Relaxed structures from a DFT study of the aqueous equilibrium [Si(C6H5O2)2(OH)2] ⇌ [Si(C6H4O2)2(OH)]⁻ + H2O + H⁺; ligand, in any protonation state: catecholate

They can include metastable forms and fragments. Learned potentials proposed many of the starting structures.

A dissolved species (12 C, 12 H, 6 O and 1 Si atoms, singlet), relaxed in B3LYP-D4 in a continuum of water:
31
pbc="F F F"
Si -1.769 1.879 0.75
O 1.056 -0.649 2.174
C 1.521 0.054 1.106
C 2.656 -0.386 0.422
C 3.129 0.332 -0.681
C 2.475 1.495 -1.101
C 1.339 1.941 -0.418
C 0.861 1.218 0.674
O -0.271 1.582 1.373
H 3.155 -1.297 0.761
H 4.016 -0.022 -1.211
H 2.847 2.059 -1.959
H 0.814 2.845 -0.732
O -2.208 -1.07 1.412
C -1.53 -1.384 0.27
C -0.926 -2.626 0.056
C -0.229 -2.871 -1.13
C -0.135 -1.878 -2.111
C -0.737 -0.634 -1.898
C -1.426 -0.385 -0.713
O -2.001 0.849 -0.505
H -1.004 -3.392 0.832
H 0.243 -3.845 -1.285
H 0.41 -2.065 -3.038
H -0.665 0.165 -2.638
O -1.923 3.349 0.079
O -2.842 1.759 1.963
H 0.232 -0.238 2.49
H -2.164 -1.802 2.048
H -2.003 4.135 0.641
H -2.922 0.88 2.369

A dissolved species (12 C, 12 H, 6 O and 1 Si atoms, singlet), relaxed in B3LYP-D4 in a continuum of water:
31
pbc="F F F"
Si 2.475 0.011 -0.999
O -0.494 -1.844 -2.922
C -0.691 -1.903 -1.576
C -1.961 -2.187 -1.069
C -2.169 -2.216 0.313
C -1.109 -1.976 1.194
C 0.167 -1.702 0.69
C 0.369 -1.657 -0.688
O 1.593 -1.356 -1.253
H -2.78 -2.369 -1.768
H -3.167 -2.43 0.701
H -1.27 -2.001 2.274
H 1.006 -1.512 1.361
O 1.841 1.959 1.632
C 0.558 1.885 1.158
C -0.558 2.111 1.968
C -1.845 2.013 1.433
C -2.023 1.696 0.082
C -0.909 1.471 -0.73
C 0.377 1.554 -0.196
O 1.47 1.314 -1.003
H -0.403 2.36 3.021
H -2.709 2.188 2.077
H -3.027 1.619 -0.341
H -1.018 1.21 -1.784
O 3.458 0.063 -2.284
O 3.291 -0.043 0.406
H 0.44 -1.635 -3.096
H 1.844 2.169 2.58
H 4.262 0.604 -2.254
H 2.982 0.605 1.076

A dissolved species (12 C, 12 H, 6 O and 1 Si atoms, singlet), relaxed in B3LYP-D4 in a continuum of water:
31
pbc="F F F"
Si 1.627 -0.393 0.835
O -0.258 1.91 0.723
C -1.039 1.387 1.723
C -2.302 1.893 2.035
C -3.057 1.313 3.059
C -2.551 0.22 3.768
C -1.287 -0.289 3.455
C -0.527 0.29 2.438
O 0.727 -0.202 2.186
H -2.681 2.748 1.469
H -4.043 1.719 3.297
H -3.136 -0.24 4.568
H -0.867 -1.138 3.999
O -0.509 1.086 -1.998
C 0.154 0.018 -2.514
C 0.263 -0.116 -3.903
C 0.94 -1.208 -4.453
C 1.513 -2.177 -3.623
C 1.403 -2.054 -2.234
C 0.727 -0.964 -1.685
O 0.556 -0.829 -0.324
H -0.186 0.649 -4.54
H 1.019 -1.299 -5.539
H 2.042 -3.032 -4.051
H 1.831 -2.801 -1.562
O 2.496 0.928 0.44
O 2.671 -1.614 1.065
H -0.433 1.116 -1.022
H -0.592 2.779 0.447
H 2 1.762 0.394
H 3.498 -1.463 1.548

A dissolved species (12 C, 12 H, 6 O and 1 Si atoms, singlet), relaxed in B3LYP-D4 in a continuum of water:
31
pbc="F F F"
Si -1.929 -0.884 1.593
O -2.888 1.098 -0.909
C -1.714 0.646 -1.454
C -1.019 1.355 -2.438
C 0.17 0.844 -2.963
C 0.668 -0.384 -2.514
C -0.022 -1.092 -1.529
C -1.201 -0.577 -0.99
O -1.871 -1.278 -0.002
H -1.423 2.31 -2.783
H 0.706 1.41 -3.729
H 1.595 -0.789 -2.924
H 0.35 -2.045 -1.15
O 0.067 1.852 1.608
C 0.988 0.875 1.373
C 2.209 1.247 0.798
C 3.198 0.295 0.546
C 2.979 -1.049 0.87
C 1.763 -1.43 1.439
C 0.77 -0.481 1.684
O -0.425 -0.89 2.247
H 2.366 2.3 0.552
H 4.143 0.606 0.094
H 3.749 -1.799 0.678
H 1.556 -2.472 1.693
O -2.515 0.63 1.763
O -2.866 -1.926 2.395
H -3.138 1.953 -1.294
H -0.803 1.496 1.877
H -2.582 -2.843 2.531
H -2.882 1.023 0.94

A dissolved species (12 C, 12 H, 6 O and 1 Si atoms, singlet), relaxed in B3LYP-D4 in a continuum of water:
31
pbc="F F F"
Si 0.386 -1.992 0.804
O 0.01 -1.598 -0.803
C 0.896 -0.706 -1.351
C 0.776 -0.099 -2.591
C 1.786 0.798 -2.982
C 2.873 1.061 -2.141
C 2.986 0.439 -0.885
C 1.984 -0.445 -0.501
O 1.91 -1.136 0.663
H -0.08 -0.315 -3.234
H 1.718 1.291 -3.954
H 3.649 1.76 -2.462
H 3.83 0.641 -0.222
O -2.866 -0.907 0.835
C -2.186 0.279 0.959
C -2.729 1.502 0.562
C -1.987 2.678 0.715
C -0.704 2.633 1.267
C -0.159 1.407 1.664
C -0.893 0.23 1.513
O -0.374 -0.983 1.897
H -3.735 1.522 0.135
H -2.42 3.63 0.401
H -0.122 3.549 1.388
H 0.843 1.344 2.092
O -1.243 -3.045 0.654
O 1.012 -3.348 1.489
H -3.722 -0.776 0.395
H 1.967 -3.314 1.651
H -2.018 -2.424 0.656
H -1.387 -3.677 1.38

A dissolved species (12 C, 12 H, 6 O and 1 Si atoms, singlet), relaxed in B3LYP-D4 in a continuum of water:
31
pbc="F F F"
Si -0.019 0.012 0.006
O -0.685 1.446 -0.709
C 0.273 2.212 -1.295
C 0.069 3.423 -1.945
C 1.185 4.078 -2.497
C 2.464 3.523 -2.393
C 2.666 2.297 -1.734
C 1.561 1.653 -1.191
O 1.57 0.467 -0.528
H -0.936 3.846 -2.021
H 1.045 5.031 -3.013
H 3.321 4.045 -2.827
H 3.661 1.854 -1.646
O 0.624 -1.479 0.621
C -0.328 -2.222 1.242
C -0.143 -3.47 1.826
C -1.251 -4.093 2.427
C -2.505 -3.473 2.436
C -2.688 -2.211 1.844
C -1.591 -1.598 1.251
O -1.585 -0.385 0.638
H 0.841 -3.944 1.812
H -1.126 -5.074 2.892
H -3.355 -3.971 2.908
H -3.662 -1.716 1.845
O -0.406 -0.941 -1.66
O 0.365 0.966 1.672
H -0.67 -0.395 -2.421
H 0.275 -1.563 -1.973
H 1.271 0.869 2.016
H -0.243 0.811 2.416

A dissolved species (12 C, 10 H, 5 O and 1 Si atoms, singlet), relaxed in B3LYP-D4 in a continuum of water:
28
pbc="F F F"
Si -0.064 0.542 0.037
O -0.376 -0.149 -1.473
C -1.705 -0.433 -1.67
C -2.265 -0.974 -2.816
C -3.655 -1.188 -2.824
C -4.437 -0.863 -1.711
C -3.859 -0.314 -0.553
C -2.485 -0.106 -0.549
O -1.741 0.402 0.469
H -1.641 -1.22 -3.677
H -4.126 -1.613 -3.714
H -5.516 -1.035 -1.737
H -4.461 -0.056 0.321
O 1.592 0.848 -0.385
C 2.45 0.417 0.578
C 3.835 0.524 0.568
C 4.543 0 1.664
C 3.874 -0.609 2.731
C 2.471 -0.714 2.737
C 1.783 -0.193 1.652
O 0.422 -0.2 1.476
H 4.349 0.998 -0.271
H 5.633 0.071 1.678
H 4.444 -1.01 3.573
H 1.934 -1.186 3.562
O -0.282 2.327 0.126
H -1.143 2.762 0.272
H 0.428 2.97 -0.062

A dissolved species with 12 outer waters (12 C, 36 H, 18 O and 1 Si atoms, singlet), relaxed in B3LYP-D4 in a continuum of water:
67
pbc="F F F"
Si -0.115 1.266 -0.591
O 2.828 -0.944 0.888
C 3.249 -0.346 -0.26
C 4.381 -0.85 -0.907
C 4.828 -0.273 -2.099
C 4.154 0.821 -2.65
C 3.027 1.337 -2.002
C 2.575 0.754 -0.819
O 1.471 1.228 -0.155
H 4.898 -1.706 -0.468
H 5.711 -0.683 -2.595
H 4.503 1.277 -3.579
H 2.483 2.191 -2.41
O -1.135 -1.86 0.152
C -0.206 -2.2 -0.784
C 0.357 -3.479 -0.865
C 1.285 -3.776 -1.867
C 1.643 -2.803 -2.807
C 1.08 -1.528 -2.733
C 0.171 -1.221 -1.72
O -0.379 0.039 -1.65
H 0.055 -4.235 -0.138
H 1.717 -4.779 -1.92
H 2.363 -3.033 -3.596
H 1.352 -0.747 -3.445
O -0.586 2.582 -1.394
O -0.912 1.171 0.83
H 1.986 -0.583 1.26
H -1.023 -2.388 0.986
H -1.105 3.33 -0.937
H -0.494 0.534 1.479
O -2.577 2.039 -3.309
H -2.864 2.884 -3.687
H -1.824 2.269 -2.721
O 3.214 -3.698 1.009
H 3.061 -2.727 0.994
H 3.004 -3.981 0.105
O -0.596 -2.906 2.535
H 0.07 -3.648 2.591
H -1.297 -3.113 3.171
O -3.652 -1.565 -0.978
H -4.29 -2.048 -0.432
H -2.789 -1.674 -0.518
O -3.482 2.278 0.814
H -3.911 1.857 0.023
H -2.634 1.794 0.911
O -0.595 5.496 1.746
H -1.04 6.19 2.255
H -0.669 4.678 2.303
O -4.402 1.063 -1.428
H -3.79 1.4 -2.122
H -4.132 0.126 -1.28
O 1.273 -4.822 2.555
H 1.659 -4.993 3.427
H 2.009 -4.428 2.017
O -2.061 4.391 -0.298
H -1.577 4.859 0.426
H -2.674 3.764 0.156
O -0.896 3.114 3.039
H -0.835 2.514 2.271
H -1.857 3.12 3.26
O 0.541 -0.431 2.361
H 0.789 -0.058 3.22
H 0.152 -1.321 2.548
O -3.666 3.173 3.383
H -4.03 2.499 3.976
H -3.794 2.811 2.474

A dissolved species (12 C, 9 H, 5 O and 1 Si atoms, charge -1, singlet), relaxed in B3LYP-D4 in a continuum of water:
27
pbc="F F F"
Si -0.238 0.643 -0.572
O -1.641 -0.342 -1.042
C -2.537 -0.465 -0.043
C -3.767 -1.114 -0.098
C -4.561 -1.141 1.063
C -4.127 -0.533 2.246
C -2.883 0.123 2.3
C -2.107 0.147 1.15
O -0.88 0.728 1.02
H -4.1 -1.589 -1.024
H -5.53 -1.647 1.037
H -4.757 -0.565 3.138
H -2.531 0.603 3.216
O 1.224 1.483 0.03
C 2.36 0.849 -0.325
C 3.664 1.262 -0.07
C 4.722 0.45 -0.518
C 4.474 -0.744 -1.202
C 3.154 -1.161 -1.459
C 2.116 -0.354 -1.016
O 0.784 -0.602 -1.171
H 3.852 2.196 0.466
H 5.752 0.762 -0.326
H 5.308 -1.362 -1.542
H 2.943 -2.091 -1.991
O -0.663 1.864 -1.626
H -0.032 2.598 -1.642

A dissolved species (12 C, 11 H, 6 O and 1 Si atoms, charge -1, singlet), relaxed in B3LYP-D4 in a continuum of water:
30
pbc="F F F"
Si 0.179 -1.722 0.087
O -1.581 -2.243 0.179
C -2.389 -1.237 0.558
C -3.774 -1.279 0.7
C -4.442 -0.112 1.115
C -3.736 1.066 1.38
C -2.336 1.109 1.236
C -1.685 -0.046 0.825
O -0.342 -0.18 0.638
H -4.321 -2.201 0.492
H -5.528 -0.131 1.231
H -4.271 1.963 1.702
H -1.769 2.021 1.436
O 1.828 -1.177 0.052
C 2.316 0.037 -0.306
C 2.775 0.929 0.672
C 3.349 2.155 0.324
C 3.468 2.505 -1.025
C 3.008 1.63 -2.013
C 2.43 0.402 -1.67
O 2.02 -0.43 -2.67
H 2.679 0.632 1.72
H 3.703 2.832 1.106
H 3.917 3.459 -1.313
H 3.091 1.886 -3.072
O 0.626 -2.967 1.108
O 0.197 -2.023 -1.574
H 1.379 -1.104 -2.323
H -0.126 -3.522 1.361
H -0.663 -2.252 -1.958

A dissolved species (12 C, 11 H, 6 O and 1 Si atoms, charge -1, singlet), relaxed in B3LYP-D4 in a continuum of water:
30
pbc="F F F"
Si -1.292 -0.472 -0.69
O -1.393 1.262 -0.467
C -0.466 2.219 -0.717
C -0.556 3.012 -1.869
C 0.347 4.053 -2.106
C 1.362 4.313 -1.18
C 1.47 3.527 -0.029
C 0.572 2.481 0.211
O 0.701 1.759 1.361
H -1.364 2.799 -2.574
H 0.253 4.66 -3.01
H 2.073 5.125 -1.35
H 2.258 3.713 0.705
O -1.165 -2.288 -0.767
C -0.478 -2.809 0.263
C -0.176 -4.152 0.48
C 0.56 -4.498 1.628
C 0.983 -3.522 2.536
C 0.678 -2.165 2.32
C -0.048 -1.836 1.186
O -0.437 -0.58 0.816
H -0.508 -4.912 -0.231
H 0.803 -5.548 1.808
H 1.554 -3.811 3.421
H 0.998 -1.388 3.018
O -2.957 -0.611 -0.71
O -0.437 -0.311 -2.119
H 0.23 0.892 1.275
H -3.402 0.249 -0.715
H -0.163 -1.16 -2.492

A dissolved species (12 C, 11 H, 6 O and 1 Si atoms, charge -1, singlet), relaxed in B3LYP-D4 in a continuum of water:
30
pbc="F F F"
Si -0.631 -0.791 -1.139
O 0.448 -0.792 0.202
C 1.694 -1.282 -0.048
C 2.732 -1.365 0.87
C 3.96 -1.903 0.439
C 4.12 -2.339 -0.88
C 3.063 -2.252 -1.805
C 1.847 -1.72 -1.379
O 0.732 -1.559 -2.111
H 2.59 -1.019 1.896
H 4.791 -1.979 1.144
H 5.078 -2.755 -1.202
H 3.183 -2.592 -2.836
O -1.885 -0.108 -0.137
C -1.953 1.066 0.518
C -0.93 2.017 0.626
C -1.14 3.2 1.35
C -2.367 3.444 1.97
C -3.4 2.502 1.868
C -3.193 1.328 1.149
O -4.187 0.396 1.036
H 0.031 1.832 0.147
H -0.33 3.931 1.426
H -2.529 4.366 2.534
H -4.37 2.67 2.343
O -1.619 -2.113 -1.416
O -0.692 0.501 -2.203
H -3.829 -0.334 0.496
H -1.184 -2.791 -1.952
H -0.03 0.44 -2.906

A dissolved species (12 C, 11 H, 6 O and 1 Si atoms, charge -1, singlet), relaxed in B3LYP-D4 in a continuum of water:
30
pbc="F F F"
Si -0.487 -1.932 -1.173
O 1.169 -2.125 -0.506
C 1.841 -0.956 -0.443
C 3.038 -0.71 0.221
C 3.573 0.59 0.169
C 2.921 1.608 -0.535
C 1.713 1.354 -1.211
C 1.189 0.068 -1.155
O 0.041 -0.36 -1.733
H 3.54 -1.509 0.772
H 4.51 0.805 0.689
H 3.349 2.613 -0.562
H 1.191 2.139 -1.762
O -3.119 0.194 -0.921
C -2.401 0.545 0.183
C -2.604 1.812 0.744
C -1.896 2.209 1.882
C -0.973 1.34 2.472
C -0.769 0.072 1.92
C -1.478 -0.338 0.787
O -1.295 -1.594 0.279
H -3.323 2.482 0.267
H -2.066 3.203 2.303
H -0.412 1.645 3.358
H -0.053 -0.626 2.359
O -0.558 -3.605 -1.364
O -1.792 -1.734 -2.291
H 0.164 -4.078 -0.928
H -2.708 -0.569 -1.406
H -2.305 -2.545 -2.415

A dissolved species (12 C, 11 H, 6 O and 1 Si atoms, charge -1, singlet), relaxed in B3LYP-D4 in a continuum of water:
30
pbc="F F F"
Si 1.116 -0.786 1.805
O 1.72 2.511 1.204
C 1.519 2.027 -0.052
C 1.114 2.906 -1.063
C 0.912 2.445 -2.367
C 1.112 1.095 -2.674
C 1.519 0.211 -1.67
C 1.731 0.665 -0.365
O 2.164 -0.189 0.613
H 0.958 3.957 -0.809
H 0.595 3.145 -3.144
H 0.953 0.728 -3.691
H 1.684 -0.847 -1.883
O 0.432 -2.045 0.662
C -0.824 -1.766 0.279
C -1.591 -2.454 -0.659
C -2.896 -1.998 -0.922
C -3.415 -0.88 -0.26
C -2.639 -0.185 0.687
C -1.354 -0.642 0.94
O -0.463 -0.087 1.81
H -1.18 -3.326 -1.174
H -3.509 -2.527 -1.656
H -4.43 -0.539 -0.478
H -3.028 0.692 1.21
O 1.747 -2.007 2.752
O 1.647 0.448 2.914
H 1.545 -2.889 2.408
H 1.1 0.562 3.704
H 1.762 1.777 1.879

A dissolved species (12 C, 11 H, 6 O and 1 Si atoms, charge -1, singlet), relaxed in B3LYP-D4 in a continuum of water:
30
pbc="F F F"
Si -0.467 -0.428 2.107
O 1.111 -1.128 1.554
C 1.022 -1.74 0.363
C 2.063 -2.294 -0.38
C 1.757 -2.898 -1.613
C 0.442 -2.945 -2.086
C -0.61 -2.386 -1.334
C -0.299 -1.792 -0.121
O -1.179 -1.194 0.731
H 3.089 -2.254 -0.006
H 2.562 -3.336 -2.207
H 0.223 -3.419 -3.046
H -1.642 -2.413 -1.69
O 0.064 1.165 1.873
C 0.046 1.767 0.643
C 1.217 1.896 -0.108
C 1.201 2.549 -1.344
C 0.001 3.076 -1.832
C -1.177 2.944 -1.091
C -1.171 2.286 0.144
O -2.33 2.182 0.849
H 2.141 1.48 0.299
H 2.124 2.646 -1.921
H -0.024 3.591 -2.796
H -2.122 3.346 -1.463
O -0.123 -1.022 3.631
O -2.067 0.147 2.557
H -0.811 -0.801 4.275
H -2.778 -0.502 2.458
H -2.264 1.475 1.552

A dissolved species with 12 outer waters (12 C, 33 H, 17 O and 1 Si atoms, charge -1, singlet), relaxed in B3LYP-D4 in a continuum of water:
63
pbc="F F F"
Si 0.246 -0.552 0.707
O -0.568 -2.018 0.338
C -1.655 -2.252 1.123
C -2.588 -3.265 0.95
C -3.652 -3.344 1.868
C -3.758 -2.429 2.92
C -2.806 -1.407 3.091
C -1.758 -1.331 2.18
O -0.747 -0.429 2.171
H -2.493 -3.97 0.123
H -4.402 -4.13 1.752
H -4.59 -2.504 3.624
H -2.881 -0.69 3.911
O 1.613 -0.121 1.678
C 2.808 -0.179 1.013
C 4.042 0.205 1.517
C 5.155 0.122 0.659
C 5.014 -0.338 -0.654
C 3.76 -0.735 -1.153
C 2.664 -0.647 -0.302
O 1.384 -0.964 -0.591
H 4.134 0.572 2.541
H 6.138 0.425 1.028
H 5.889 -0.393 -1.306
H 3.639 -1.095 -2.176
O -0.455 0.761 -0.041
H 0.014 1.147 -0.828
O -1.198 1.741 3.862
H -0.967 0.941 3.338
H -0.349 2.055 4.244
O -3.034 0.24 -0.828
H -2.141 0.518 -0.513
H -3.422 1.038 -1.215
O 2.948 2.869 -0.544
H 2.567 2.855 0.367
H 3.667 2.218 -0.519
O -2.302 -1.465 -2.878
H -1.328 -1.637 -2.811
H -2.538 -0.88 -2.118
O 0.742 0.5 -4.397
H -0.216 0.568 -4.617
H 0.852 1.062 -3.598
O -3.657 -3.842 -2.558
H -3.966 -4.08 -3.445
H -3.167 -2.993 -2.685
O 0.413 -1.873 -2.98
H 0.601 -1.091 -3.55
H 0.8 -1.619 -2.111
O 1.723 2.754 1.967
H 0.797 3.02 1.743
H 1.668 1.779 1.997
O -2.025 0.48 -4.817
H -2.209 -0.252 -4.177
H -2.299 0.137 -5.681
O -0.972 3.082 1.411
H -1.192 2.73 2.304
H -0.894 2.269 0.863
O 0.85 2.013 -2.034
H 1.66 2.321 -1.545
H 0.35 2.822 -2.225
O 1.3 2.751 4.726
H 1.565 2.884 3.786
H 1.228 3.643 5.097
